Relaxed point defects in Ni5Si3 (P63/mcm)

Each is one defect in a periodic cell, named by the atoms that it adds and removes. Nearby atoms may have rearranged, and its site needn't be the most stable one. Unless it was free, the lattice is the bulk crystal's, which may come from another functional.

One Ni vacancy (Ni59Si36), relaxed in r2SCAN:
95
Lattice="0 0 -9.3295 0 -11.4922 0 -9.9526 5.7461 0" pbc="T T T"
Si -1.993 -7.959 -8.233
Ni -4.174 -7.247 -8.157
Ni -8.224 -5.738 -8.157
Si -5.894 -5.747 -8.163
Ni -4.183 -4.245 -8.157
Si -8.699 -3.493 -8.233
Si -2.027 -3.515 -8.163
Si -5.348 -2.233 -8.163
Ni -0.868 -1.5 -8.157
Si -9.214 -0.041 -8.233
Ni -4.902 -0.001 -8.157
Si -2.577 0.002 -8.163
Ni -7.507 1.493 -8.157
Si -5.348 2.231 -8.163
Si -8.664 3.515 -8.163
Ni -0.869 -9.98 -8.143
Ni -1.573 -5.749 -8.143
Ni -7.51 -1.509 -8.143
Ni 0 -7.661 -7.128
Ni -3.315 -9.557 -7
Ni -6.653 -3.839 -7
Ni -3.318 -1.915 -6.996
Ni -9.937 1.903 -7
Ni -6.635 3.831 -6.993
Si -1.282 -9.251 -5.848
Si -4.597 -7.97 -5.831
Ni -2.436 -7.252 -5.817
Si -0.736 -5.756 -5.848
Si -7.387 -5.742 -5.831
Ni -5.055 -5.744 -5.827
Ni -2.45 -4.25 -5.84
Ni -9.089 -4.23 -5.817
Si -4.611 -3.516 -5.834
Si -7.935 -2.231 -5.848
Si -1.285 -2.235 -5.834
Ni -5.773 -1.499 -5.84
Ni -8.38 -0.01 -5.817
Si -4.057 0.005 -5.834
Ni -1.729 0.003 -5.84
Ni -5.765 1.504 -5.827
Si -7.922 2.22 -5.831
Ni -9.085 4.24 -5.827
Ni -3.311 -9.573 -4.665
Ni 0 -7.661 -4.665
Ni -6.642 -3.827 -4.665
Ni 0 -3.838 -4.665
Ni -3.318 -1.915 -4.666
Ni -6.635 3.831 -4.664
Ni -0.864 -9.976 -3.513
Si -2.018 -7.977 -3.481
Ni -4.179 -7.245 -3.489
Ni -1.573 -5.756 -3.513
Ni -8.223 -5.743 -3.489
Si -5.895 -5.741 -3.495
Ni -4.188 -4.242 -3.502
Si -8.671 -3.505 -3.481
Si -2.031 -3.526 -3.498
Si -5.356 -2.224 -3.498
Ni -7.516 -1.506 -3.513
Ni -0.868 -1.506 -3.502
Si -9.217 -0.01 -3.481
Ni -4.897 0.002 -3.502
Si -2.566 0.004 -3.498
Ni -7.502 1.496 -3.489
Si -5.342 2.23 -3.495
Si -8.668 3.511 -3.495
Ni -3.299 -9.585 -2.33
Ni -6.637 -3.811 -2.33
Ni -0.016 -3.843 -2.33
Ni -3.318 -1.915 -2.336
Ni -6.635 3.831 -2.333
Ni 0 -7.661 -2.202
Si -4.604 -7.979 -1.167
Ni -2.443 -7.255 -1.186
Si -7.376 -5.744 -1.167
Ni -5.05 -5.748 -1.172
Ni -2.446 -4.253 -1.173
Ni -9.083 -4.234 -1.186
Si -4.605 -3.515 -1.166
Si -1.289 -2.231 -1.166
Ni -5.778 -1.501 -1.173
Ni -8.379 -0.003 -1.186
Si -4.059 -0.001 -1.166
Ni -1.729 0.009 -1.173
Ni -5.77 1.501 -1.172
Si -7.925 2.231 -1.167
Ni -9.085 4.246 -1.172
Si -1.254 -9.239 -1.097
Si -0.739 -5.787 -1.097
Si -7.96 -2.213 -1.097
Ni -6.634 -3.831 0
Ni 0 -3.83 0
Ni -3.318 -1.915 -0.001
Ni -3.318 1.915 0
Ni -6.635 3.831 0.001

One Si vacancy (Ni60Si35), relaxed in r2SCAN:
95
Lattice="0 0 -9.3295 0 -11.4922 0 -9.9526 5.7461 0" pbc="T T T"
Ni -0.004 -7.667 -9.327
Ni -0.004 -3.825 -9.327
Ni -0.886 -9.97 -8.163
Si -2.066 -7.964 -8.163
Ni -4.164 -7.128 -8.163
Ni -8.174 -5.746 -8.163
Ni -1.6 -5.746 -8.163
Ni -4.164 -4.364 -8.163
Si -8.667 -3.545 -8.163
Si -2.066 -3.528 -8.163
Si -5.331 -2.297 -8.163
Ni -7.494 -1.503 -8.163
Ni -0.886 -1.522 -8.163
Si -9.205 0 -8.163
Ni -4.928 0 -8.163
Si -2.581 0 -8.163
Ni -7.494 1.503 -8.163
Si -5.331 2.297 -8.163
Si -8.667 3.545 -8.163
Ni -0.004 -7.667 -6.999
Ni -6.669 -3.819 -6.996
Ni -0.004 -3.825 -6.999
Ni -3.317 -1.903 -6.996
Ni -3.317 1.903 -6.996
Ni -6.669 3.819 -6.996
Si -4.617 -7.943 -5.9
Si -7.334 -5.746 -5.925
Si -4.617 -3.55 -5.9
Si -1.288 -9.261 -5.828
Ni -2.453 -7.236 -5.839
Si -0.731 -5.746 -5.833
Ni -9.085 -4.263 -5.82
Ni -2.453 -4.256 -5.839
Si -7.92 -2.24 -5.838
Si -1.288 -2.231 -5.828
Ni -5.761 -1.515 -5.831
Ni -8.356 0 -5.842
Si -4.073 0 -5.826
Ni -1.74 0 -5.817
Ni -5.761 1.515 -5.831
Si -7.92 2.24 -5.838
Ni -9.085 4.263 -5.82
Ni -5.044 -5.746 -5.717
Ni -3.333 -9.561 -4.669
Ni -6.628 -7.652 -4.666
Ni -6.628 -3.84 -4.666
Ni -9.946 -1.916 -4.664
Ni -3.333 -1.932 -4.669
Ni -9.946 1.916 -4.664
Ni -0.873 -9.995 -3.499
Si -2.032 -7.975 -3.499
Ni -4.178 -7.26 -3.499
Ni -8.202 -5.746 -3.499
Si -5.886 -5.746 -3.499
Ni -1.578 -5.746 -3.499
Ni -4.178 -4.232 -3.499
Si -8.661 -3.53 -3.499
Si -2.032 -3.517 -3.499
Si -5.351 -2.239 -3.499
Ni -7.503 -1.51 -3.499
Ni -0.873 -1.497 -3.499
Si -9.2 0 -3.499
Ni -4.92 0 -3.499
Si -2.595 0 -3.499
Ni -7.503 1.51 -3.499
Si -5.351 2.239 -3.499
Si -8.661 3.53 -3.499
Ni -3.333 -9.561 -2.328
Ni -6.628 -7.652 -2.331
Ni -6.628 -3.84 -2.331
Ni -9.946 -1.916 -2.333
Ni -3.333 -1.932 -2.328
Ni -9.946 1.916 -2.333
Ni -5.044 -5.746 -1.28
Si -1.288 -9.261 -1.169
Ni -2.453 -7.236 -1.158
Si -0.731 -5.746 -1.164
Ni -9.085 -4.263 -1.177
Ni -2.453 -4.256 -1.158
Si -7.92 -2.24 -1.159
Si -1.288 -2.231 -1.169
Ni -5.761 -1.515 -1.166
Ni -8.356 0 -1.155
Si -4.073 0 -1.171
Ni -1.74 0 -1.18
Ni -5.761 1.515 -1.166
Si -7.92 2.24 -1.159
Ni -9.085 4.263 -1.177
Si -4.617 -7.943 -1.097
Si -7.334 -5.746 -1.072
Si -4.617 -3.55 -1.097
Ni -6.669 -3.819 -0.001
Ni -3.317 -1.903 -0.001
Ni -3.317 1.903 -0.001
Ni -6.669 3.819 -0.001
